Relaxed structures from a DFT study of these cases:
- tricarbonyl(cycloheptatriene)molybdenum adsorbed on a full inhibitor layer of butylphosphonic acid (bound by BuPO3H2 → PC4H10O3* + ½ H2; 5.6 per nm²) on bare TiN(100)
- the reaction Mo(cht)(CO)3 → Mo(cht)(CO)2* + CO* (Mo(cht)(CO)3 = tricarbonyl(cycloheptatriene)molybdenum) at a full inhibitor layer of butylphosphonic acid (bound by BuPO3H2 → PC4H10O3* + ½ H2; 5.6 per nm²) on bare TiN(100)
- the reaction [C4H10O3P]* + Mo(cht)(CO)3 → [C4H10O3P]Mo(cht)(CO)2* + CO (Mo(cht)(CO)3 = tricarbonyl(cycloheptatriene)molybdenum) at a full inhibitor layer of butylphosphonic acid (bound by BuPO3H2 → PC4H10O3* + ½ H2; 5.6 per nm²) on bare TiN(100)
- the reaction Mo(cht)(CO)3 → C10H7MoO3* + H* (by C-H scission, on the surface's metal atoms; Mo(cht)(CO)3 = tricarbonyl(cycloheptatriene)molybdenum) at a full inhibitor layer of butylphosphonic acid (bound by BuPO3H2 → PC4H10O3* + ½ H2; 5.6 per nm²) on bare TiN(100)
- tricarbonyl(cycloheptatriene)molybdenum adsorbed on a full inhibitor layer of butylphosphonic acid (bound by BuPO3H2 → PC4H10O3* + ½ H2; 5.6 per nm²), less one molecule per cell, on bare TiN(100)
- the reaction [C4H10O3P]* + Mo(cht)(CO)3 → [C4H10O3P]Mo(cht)(CO)2* + CO (Mo(cht)(CO)3 = tricarbonyl(cycloheptatriene)molybdenum) at a full inhibitor layer of butylphosphonic acid (bound by BuPO3H2 → PC4H10O3* + ½ H2; 5.6 per nm²), less one molecule per cell, on bare TiN(100)
- the reaction Mo(cht)(CO)3 → C10H7MoO3* + H* (by C-H scission, on the surface's metal atoms; Mo(cht)(CO)3 = tricarbonyl(cycloheptatriene)molybdenum) at a full inhibitor layer of butylphosphonic acid (bound by BuPO3H2 → PC4H10O3* + ½ H2; 5.6 per nm²), less one molecule per cell, on bare TiN(100)
- the reaction Mo(cht)(CO)3 → Mo(cht)(CO)2* + CO* (Mo(cht)(CO)3 = tricarbonyl(cycloheptatriene)molybdenum) at a full inhibitor layer of butylphosphonic acid (bound by BuPO3H2 → PC4H10O3* + ½ H2; 5.6 per nm²), less one molecule per cell, on bare TiN(100)

They can include metastable forms and reference structures, such as a clean host or a free molecule. Learned potentials proposed many of the starting structures, and made any amorphous part.

A slab (C46H98MoN80O30P9Ti80), relaxed in r2SCAN+rVV10 with the first 80 atoms held:
344
Lattice="13.3585 0 0 0 13.3585 0 0 0 32.5" pbc="T T F"
N 0 0 6
N 6.679 0 6
Ti 4.676 0.668 6
Ti 11.355 0.668 6
N 2.672 1.336 6
N 9.351 1.336 6
Ti 0.668 2.004 6
Ti 7.347 2.004 6
N 5.343 2.672 6
N 12.023 2.672 6
Ti 3.34 3.34 6
Ti 10.019 3.34 6
N 1.336 4.008 6
N 8.015 4.008 6
Ti 6.011 4.676 6
Ti 12.691 4.676 6
N 4.008 5.343 6
N 10.687 5.343 6
Ti 2.004 6.011 6
Ti 8.683 6.011 6
N 0 6.679 6
N 6.679 6.679 6
Ti 4.676 7.347 6
Ti 11.355 7.347 6
N 2.672 8.015 6
N 9.351 8.015 6
Ti 0.668 8.683 6
Ti 7.347 8.683 6
N 5.343 9.351 6
N 12.023 9.351 6
Ti 3.34 10.019 6
Ti 10.019 10.019 6
N 1.336 10.687 6
N 8.015 10.687 6
Ti 6.011 11.355 6
Ti 12.691 11.355 6
N 4.008 12.023 6
N 10.687 12.023 6
Ti 2.004 12.691 6
Ti 8.683 12.691 6
Ti 0 0 8.112
Ti 6.679 0 8.112
N 4.676 0.668 8.112
N 11.355 0.668 8.112
Ti 2.672 1.336 8.112
Ti 9.351 1.336 8.112
N 0.668 2.004 8.112
N 7.347 2.004 8.112
Ti 5.343 2.672 8.112
Ti 12.023 2.672 8.112
N 3.34 3.34 8.112
N 10.019 3.34 8.112
Ti 1.336 4.008 8.112
Ti 8.015 4.008 8.112
N 6.011 4.676 8.112
N 12.691 4.676 8.112
Ti 4.008 5.343 8.112
Ti 10.687 5.343 8.112
N 2.004 6.011 8.112
N 8.683 6.011 8.112
Ti 0 6.679 8.112
Ti 6.679 6.679 8.112
N 4.676 7.347 8.112
N 11.355 7.347 8.112
Ti 2.672 8.015 8.112
Ti 9.351 8.015 8.112
N 0.668 8.683 8.112
N 7.347 8.683 8.112
Ti 5.343 9.351 8.112
Ti 12.023 9.351 8.112
N 3.34 10.019 8.112
N 10.019 10.019 8.112
Ti 1.336 10.687 8.112
Ti 8.015 10.687 8.112
N 6.011 11.355 8.112
N 12.691 11.355 8.112
Ti 4.008 12.023 8.112
Ti 10.687 12.023 8.112
N 2.004 12.691 8.112
N 8.683 12.691 8.112
Ti 4.675 0.669 10.227
Ti 11.354 0.665 10.223
Ti 0.667 2.009 10.225
Ti 7.354 1.999 10.222
N 5.345 2.668 10.242
Ti 3.339 3.336 10.218
Ti 10.021 3.346 10.227
N 8.016 4.007 10.247
Ti 6.005 4.662 10.221
Ti 12.69 4.678 10.223
N 4.007 5.345 10.245
Ti 2.004 6.016 10.23
Ti 8.703 6.005 10.221
N 6.681 6.681 10.233
Ti 4.66 7.357 10.217
Ti 11.357 7.355 10.235
Ti 0.672 8.684 10.223
Ti 7.348 8.707 10.228
Ti 3.343 10.021 10.236
Ti 10.015 10.018 10.232
Ti 6.015 11.342 10.231
Ti 12.685 11.357 10.231
Ti 2.003 12.685 10.222
Ti 8.68 12.682 10.233
N 0.001 0.002 10.253
N 2.671 1.334 10.252
N 9.353 1.335 10.255
N 12.024 2.673 10.253
N 1.337 4.011 10.252
N 10.694 5.348 10.255
N 0.001 6.681 10.254
N 2.669 8.018 10.254
N 9.349 8.015 10.252
N 5.342 9.349 10.267
N 12.022 9.353 10.262
N 1.335 10.687 10.259
N 8.016 10.689 10.273
N 4.011 12.021 10.256
N 10.684 12.023 10.26
N 6.679 13.355 10.257
Ti 6.681 6.676 12.213
Ti 13.355 0.009 12.349
N 4.665 0.684 12.297
N 11.361 0.658 12.286
Ti 9.354 1.349 12.349
N 0.663 2.025 12.299
N 7.351 1.992 12.292
Ti 5.34 2.681 12.319
N 3.35 3.331 12.286
N 10.015 3.362 12.299
Ti 1.35 4.017 12.344
Ti 8.018 4.019 12.342
N 6.008 4.697 12.307
N 12.705 4.666 12.287
Ti 4.014 5.347 12.327
N 2.008 6.025 12.32
N 8.675 6.003 12.314
N 4.684 7.324 12.289
N 11.35 7.366 12.311
Ti 9.338 8.006 12.337
N 0.67 8.672 12.283
N 7.336 8.673 12.337
N 3.336 10.03 12.324
N 10.023 10 12.296
N 6.018 11.327 12.296
N 12.679 11.374 12.307
N 2.009 12.675 12.284
N 8.673 12.709 12.305
Ti 6.686 0.005 12.369
Ti 2.676 1.338 12.362
Ti 12.034 2.682 12.366
Ti 10.692 5.355 12.359
Ti 0.01 6.683 12.372
Ti 2.669 8.015 12.359
Ti 5.35 9.326 12.412
Ti 12.019 9.352 12.368
Ti 1.336 10.688 12.38
Ti 8.006 10.67 12.435
Ti 4.005 12.019 12.352
Ti 10.686 12.023 12.396
O 2.489 1.223 14.348
O 6.477 13.255 14.345
O 0.188 0.128 14.431
O 9.566 1.468 14.429
O 11.854 2.593 14.356
O 5.481 2.825 14.435
O 7.839 3.891 14.376
O 1.61 4.107 14.44
O 10.943 5.452 14.444
O 13.216 6.601 14.364
O 9.163 7.805 14.428
O 2.802 8.093 14.448
O 5.16 9.078 14.426
O 1.139 10.568 14.357
O 8.235 10.762 14.439
O 10.499 11.918 14.36
O 4.201 12.11 14.43
O 3.92 5.226 14.461
O 12.208 9.462 14.472
H 8.915 0.298 15.201
P 1.302 0.842 15.213
P 10.663 2.208 15.211
P 6.625 3.5 15.174
H 5.198 5.158 15.232
P 12.039 6.195 15.231
C 8.598 7.092 15.218
P 3.902 8.821 15.243
P 13.31 10.217 15.237
H 3.58 10.953 15.229
P 9.288 11.545 15.218
H 12.913 12.326 15.248
P 5.301 12.848 15.212
H 4.822 1.572 15.251
H 0.878 2.925 15.279
H 10.239 4.308 15.264
P 2.665 4.832 15.268
H 2.178 6.916 15.302
H 11.596 8.287 15.328
O 6.06 4.909 15.769
O 3.385 10.171 15.836
O 8.71 12.882 15.805
O 4.715 0.795 15.862
O 0.751 2.149 15.891
O 10.061 3.513 15.858
O 2.073 6.122 15.916
O 11.448 7.48 15.911
O 12.763 11.545 15.864
H 7.298 1.53 16.166
H 3.316 2.827 16.328
H 0.077 4.642 16.288
H 6.002 10.882 16.273
H 1.923 12.199 16.307
H 11.327 0.235 16.352
H 4.541 6.886 16.459
H 0.587 8.268 16.451
C 7.128 2.528 16.586
C 12.545 5.168 16.622
Mo 7.754 6.235 16.607
H 9.724 9.631 16.559
C 5.832 11.9 16.626
C 1.828 13.24 16.626
C 11.186 1.276 16.653
C 3.187 3.854 16.681
H 11.78 4.402 16.741
C 4.3 7.914 16.732
C 0.482 9.325 16.704
C 9.839 10.706 16.711
H 10.908 10.92 16.731
H 2.838 0.244 16.823
H 8.115 2.909 16.848
H 12.169 1.685 16.897
H 4.181 4.229 16.936
C 7.338 8.042 16.883
H 1.487 9.715 16.875
H 6.817 12.307 16.863
H 5.224 8.386 17.046
O 7.177 9.194 16.988
H 10.319 5.67 17.432
H 9.279 0.945 17.573
H 5.254 2.048 17.551
H 3.964 11.493 17.638
H 1.339 3.47 17.73
H 2.393 7.517 17.702
H 9.776 7.957 17.679
H 13.335 12.992 17.73
C 10.236 1.388 17.842
C 6.227 2.451 17.816
H 12.03 9.016 17.848
C 0.992 -0.001 17.899
C 2.322 3.893 17.94
C 3.362 7.953 17.935
C 4.934 11.934 17.866
H 10.057 2.445 18.039
C 9.424 5.92 17.975
C 12.777 5.867 17.966
H 0.442 6.247 18.006
C 12.991 9.526 17.963
C 9.213 11.174 18.032
H 9.121 12.261 18.028
H 12.121 6.735 18.063
H 12.769 10.59 18.077
H 8.201 10.783 18.121
H 0.912 1.052 18.187
H 6.059 3.456 18.212
C 9.085 7.279 18.169
H 3.192 8.995 18.223
H 4.75 12.974 18.154
H 9.071 3.854 18.334
H 2.172 4.931 18.252
H 7.023 0.568 18.47
C 8.736 4.84 18.627
H 3.157 2.082 18.735
H 5.827 10.177 18.724
H 1.766 11.528 18.689
H 4.261 6.187 18.766
C 6.847 1.564 18.893
H 11.291 13.189 18.887
H 11.536 4.442 18.962
C 5.556 11.187 19.045
C 1.64 12.564 19.025
C 10.759 0.754 19.129
C 2.981 3.111 19.071
H 13.239 4.098 19.095
C 12.512 4.911 19.122
C 4.007 7.205 19.094
H 0.632 7.993 19.094
H 7.838 1.945 19.165
H 8.274 8.92 19.242
C 0.327 9.031 19.228
H 10.285 9.702 19.185
C 10.037 10.762 19.246
H 11 11.277 19.221
H 2.651 12.945 19.194
H 3.972 3.537 19.266
H 4.965 7.679 19.326
H 6.495 11.677 19.327
H 12.526 1.987 19.363
H 1.254 9.597 19.373
C 7.699 4.872 19.52
C 8.547 7.886 19.453
H 9.904 0.462 19.746
H 7.315 3.901 19.806
H 5.001 1.035 19.905
C 11.655 1.672 19.941
H 3.706 10.591 20.014
C 5.986 1.442 20.143
H 9.4 7.96 20.149
H 1.205 2.616 20.221
H 11.114 2.573 20.24
C 7.066 5.97 20.2
H 2.21 6.611 20.151
C 7.41 7.265 20.181
H 13.185 12.282 20.179
C 3.147 7.137 20.346
C 4.64 11.105 20.26
C 0.863 12.594 20.33
C 2.175 3.1 20.361
H 11.903 8.568 20.372
C 12.521 5.57 20.491
C 12.826 9.142 20.479
H 5.826 2.415 20.618
H 11.714 6.302 20.572
C 9.341 11.052 20.568
H 4.379 12.096 20.636
H 1.987 4.116 20.718
H 0.102 6.093 20.685
H 2.893 8.137 20.708
H 12.549 10.176 20.687
H 8.407 10.492 20.661
H 9.087 12.111 20.658
H 0.844 0.243 20.751
H 12.016 1.18 20.846
H 6.219 5.691 20.82
H 6.813 7.953 20.773
H 6.449 0.784 20.881
H 2.702 2.559 21.15
H 5.116 10.556 21.076
H 1.307 11.928 21.073
H 3.661 6.61 21.154
H 12.383 4.831 21.285
H 13.355 8.754 21.353
H 9.973 10.788 21.419
O 7.987 5.222 23.317
C 8.683 4.973 24.166

A slab (C45H98MoN80O29P9Ti80), relaxed in r2SCAN+rVV10 with the first 80 atoms held:
342
Lattice="13.3585 0 0 0 13.3585 0 0 0 32.5" pbc="T T F"
N 0 0 6
N 6.679 0 6
Ti 4.676 0.668 6
Ti 11.355 0.668 6
N 2.672 1.336 6
N 9.351 1.336 6
Ti 0.668 2.004 6
Ti 7.347 2.004 6
N 5.343 2.672 6
N 12.023 2.672 6
Ti 3.34 3.34 6
Ti 10.019 3.34 6
N 1.336 4.008 6
N 8.015 4.008 6
Ti 6.011 4.676 6
Ti 12.691 4.676 6
N 4.008 5.343 6
N 10.687 5.343 6
Ti 2.004 6.011 6
Ti 8.683 6.011 6
N 0 6.679 6
N 6.679 6.679 6
Ti 4.676 7.347 6
Ti 11.355 7.347 6
N 2.672 8.015 6
N 9.351 8.015 6
Ti 0.668 8.683 6
Ti 7.347 8.683 6
N 5.343 9.351 6
N 12.023 9.351 6
Ti 3.34 10.019 6
Ti 10.019 10.019 6
N 1.336 10.687 6
N 8.015 10.687 6
Ti 6.011 11.355 6
Ti 12.691 11.355 6
N 4.008 12.023 6
N 10.687 12.023 6
Ti 2.004 12.691 6
Ti 8.683 12.691 6
Ti 0 0 8.112
Ti 6.679 0 8.112
N 4.676 0.668 8.112
N 11.355 0.668 8.112
Ti 2.672 1.336 8.112
Ti 9.351 1.336 8.112
N 0.668 2.004 8.112
N 7.347 2.004 8.112
Ti 5.343 2.672 8.112
Ti 12.023 2.672 8.112
N 3.34 3.34 8.112
N 10.019 3.34 8.112
Ti 1.336 4.008 8.112
Ti 8.015 4.008 8.112
N 6.011 4.676 8.112
N 12.691 4.676 8.112
Ti 4.008 5.343 8.112
Ti 10.687 5.343 8.112
N 2.004 6.011 8.112
N 8.683 6.011 8.112
Ti 0 6.679 8.112
Ti 6.679 6.679 8.112
N 4.676 7.347 8.112
N 11.355 7.347 8.112
Ti 2.672 8.015 8.112
Ti 9.351 8.015 8.112
N 0.668 8.683 8.112
N 7.347 8.683 8.112
Ti 5.343 9.351 8.112
Ti 12.023 9.351 8.112
N 3.34 10.019 8.112
N 10.019 10.019 8.112
Ti 1.336 10.687 8.112
Ti 8.015 10.687 8.112
N 6.011 11.355 8.112
N 12.691 11.355 8.112
Ti 4.008 12.023 8.112
Ti 10.687 12.023 8.112
N 2.004 12.691 8.112
N 8.683 12.691 8.112
Ti 4.675 0.669 10.227
Ti 11.354 0.665 10.223
Ti 0.667 2.009 10.225
Ti 7.354 1.999 10.222
N 5.345 2.667 10.242
Ti 3.339 3.336 10.218
Ti 10.021 3.346 10.227
N 8.017 4.007 10.246
Ti 6.005 4.662 10.221
Ti 12.69 4.678 10.223
N 4.007 5.344 10.246
Ti 2.004 6.016 10.23
Ti 8.703 6.005 10.221
N 6.681 6.681 10.233
Ti 4.659 7.357 10.217
Ti 11.357 7.355 10.235
Ti 0.672 8.684 10.223
Ti 7.348 8.707 10.228
Ti 3.343 10.021 10.236
Ti 10.015 10.018 10.232
Ti 6.015 11.342 10.231
Ti 12.685 11.357 10.231
Ti 2.003 12.684 10.222
Ti 8.68 12.681 10.233
N 0.001 0.002 10.253
N 2.67 1.333 10.252
N 9.353 1.335 10.255
N 12.024 2.673 10.253
N 1.337 4.011 10.252
N 10.694 5.348 10.255
N 0.001 6.681 10.254
N 2.669 8.018 10.253
N 9.349 8.015 10.252
N 5.342 9.349 10.267
N 12.022 9.353 10.262
N 1.334 10.687 10.259
N 8.017 10.688 10.273
N 4.011 12.021 10.256
N 10.684 12.023 10.26
N 6.679 13.355 10.257
Ti 6.681 6.676 12.212
Ti 13.354 0.008 12.349
N 4.665 0.684 12.297
N 11.361 0.658 12.286
Ti 9.354 1.349 12.349
N 0.663 2.025 12.299
N 7.351 1.992 12.292
Ti 5.34 2.681 12.319
N 3.35 3.331 12.285
N 10.014 3.362 12.299
Ti 1.35 4.016 12.344
Ti 8.018 4.019 12.342
N 6.008 4.697 12.307
N 12.705 4.666 12.287
Ti 4.014 5.346 12.328
N 2.008 6.025 12.319
N 8.675 6.003 12.315
N 4.684 7.324 12.288
N 11.35 7.365 12.311
Ti 9.338 8.006 12.338
N 0.67 8.672 12.283
N 7.336 8.672 12.338
N 3.336 10.03 12.324
N 10.023 10 12.296
N 6.018 11.326 12.296
N 12.679 11.374 12.307
N 2.009 12.675 12.284
N 8.673 12.709 12.305
Ti 6.686 0.005 12.369
Ti 2.676 1.337 12.362
Ti 12.034 2.682 12.366
Ti 10.692 5.355 12.359
Ti 0.01 6.683 12.372
Ti 2.669 8.014 12.359
Ti 5.35 9.326 12.412
Ti 12.019 9.352 12.368
Ti 1.336 10.688 12.38
Ti 8.006 10.67 12.435
Ti 4.005 12.019 12.351
Ti 10.686 12.023 12.396
O 2.488 1.222 14.348
O 6.476 13.254 14.345
O 0.187 0.128 14.431
O 9.567 1.468 14.43
O 11.854 2.593 14.356
O 5.48 2.826 14.435
O 7.839 3.889 14.375
O 1.609 4.106 14.439
O 10.942 5.452 14.444
O 13.216 6.6 14.364
O 9.163 7.803 14.432
O 2.801 8.093 14.447
O 5.16 9.077 14.425
O 1.139 10.568 14.357
O 8.236 10.761 14.439
O 10.499 11.917 14.36
O 4.201 12.108 14.429
O 3.919 5.227 14.459
O 12.209 9.461 14.472
H 8.916 0.298 15.201
P 1.301 0.842 15.213
H 4.819 1.571 15.249
P 10.663 2.208 15.211
P 6.626 3.496 15.174
H 5.208 5.158 15.239
P 12.04 6.193 15.231
C 8.6 7.092 15.224
P 3.901 8.82 15.242
P 13.311 10.216 15.237
H 3.58 10.952 15.23
P 9.288 11.544 15.218
H 12.913 12.324 15.249
P 5.3 12.847 15.212
H 0.879 2.925 15.278
H 10.239 4.309 15.264
P 2.666 4.831 15.267
H 2.176 6.915 15.302
H 11.598 8.286 15.329
O 6.064 4.905 15.775
O 3.386 10.169 15.837
O 8.71 12.881 15.805
O 4.712 0.794 15.86
O 0.751 2.149 15.89
O 10.06 3.513 15.857
O 2.072 6.121 15.916
O 11.45 7.479 15.912
O 12.763 11.543 15.865
H 7.295 1.522 16.161
H 3.316 2.826 16.326
H 0.075 4.637 16.286
H 6.001 10.882 16.274
H 1.922 12.198 16.308
H 11.326 0.235 16.355
H 0.588 8.265 16.45
H 4.537 6.882 16.455
C 7.129 2.52 16.583
C 12.545 5.166 16.621
Mo 7.754 6.236 16.615
H 9.72 9.63 16.559
C 5.831 11.899 16.626
C 1.827 13.239 16.626
C 11.185 1.278 16.654
C 3.188 3.852 16.679
H 11.778 4.403 16.743
C 4.3 7.911 16.73
C 0.483 9.323 16.703
C 9.839 10.704 16.711
H 10.909 10.915 16.729
H 2.837 0.244 16.824
H 8.117 2.898 16.844
H 12.169 1.686 16.898
H 4.183 4.227 16.934
C 7.335 8.043 16.888
H 1.489 9.713 16.874
H 6.816 12.307 16.863
H 5.226 8.38 17.041
O 7.175 9.195 16.993
H 10.32 5.667 17.436
H 5.256 2.038 17.548
H 9.278 0.949 17.574
H 3.962 11.494 17.638
H 1.341 3.47 17.729
H 2.397 7.515 17.707
H 9.783 7.956 17.684
H 13.334 12.992 17.73
C 10.236 1.392 17.843
C 6.228 2.445 17.813
H 12.033 9.014 17.849
C 0.991 -0.001 17.899
C 2.325 3.892 17.939
C 3.367 7.952 17.935
C 4.933 11.934 17.866
H 10.058 2.449 18.04
C 9.426 5.92 17.98
C 12.782 5.866 17.964
H 0.447 6.246 18
C 12.993 9.524 17.963
C 9.216 11.175 18.032
H 9.125 12.262 18.027
H 12.126 6.734 18.063
H 12.773 10.588 18.078
H 8.204 10.785 18.124
H 0.911 1.052 18.187
H 6.057 3.45 18.205
C 9.091 7.279 18.174
H 3.198 8.994 18.223
H 4.75 12.974 18.154
H 9.052 3.855 18.321
H 2.175 4.93 18.251
H 7.03 0.566 18.473
C 8.728 4.842 18.622
H 3.159 2.08 18.733
H 5.823 10.175 18.724
H 1.764 11.528 18.69
H 4.27 6.188 18.766
C 6.849 1.562 18.894
H 11.287 13.191 18.891
H 11.544 4.443 18.968
C 5.553 11.186 19.045
C 1.638 12.564 19.025
C 10.757 0.757 19.131
C 2.984 3.109 19.069
H 13.247 4.096 19.091
C 12.522 4.91 19.122
C 4.017 7.206 19.094
H 0.635 7.99 19.094
H 7.838 1.947 19.167
H 8.273 8.921 19.241
C 0.331 9.029 19.227
H 10.289 9.703 19.183
C 10.041 10.763 19.245
H 11.004 11.277 19.218
H 2.65 12.945 19.194
H 3.975 3.534 19.263
H 4.975 7.681 19.323
H 6.494 11.674 19.327
H 12.528 1.987 19.363
H 1.258 9.593 19.371
C 7.689 4.877 19.513
C 8.553 7.89 19.456
H 9.902 0.469 19.748
H 7.292 3.909 19.789
H 5.002 1.031 19.903
C 11.657 1.674 19.942
H 3.703 10.593 20.013
C 5.986 1.44 20.142
H 9.408 7.973 20.147
H 1.208 2.615 20.22
H 11.118 2.577 20.242
C 7.071 5.974 20.209
H 2.223 6.612 20.156
C 7.424 7.268 20.196
H 13.183 12.284 20.18
C 3.16 7.139 20.349
C 4.638 11.105 20.259
C 0.861 12.596 20.331
C 2.178 3.098 20.359
H 11.908 8.567 20.374
C 12.54 5.568 20.491
C 12.831 9.141 20.479
H 5.824 2.413 20.616
H 11.73 6.296 20.581
C 9.348 11.054 20.568
H 4.378 12.097 20.637
H 1.991 4.113 20.717
H 0.12 6.096 20.676
H 2.906 8.139 20.71
H 12.554 10.175 20.686
H 8.414 10.494 20.662
H 9.096 12.113 20.659
H 0.844 0.244 20.752
H 12.017 1.182 20.846
H 6.222 5.697 20.828
H 6.839 7.955 20.802
H 6.449 0.783 20.882
H 2.706 2.556 21.148
H 5.112 10.555 21.076
H 1.305 11.929 21.074
H 3.675 6.613 21.156
H 12.413 4.828 21.285
H 0.002 8.754 21.353
H 9.981 10.788 21.418
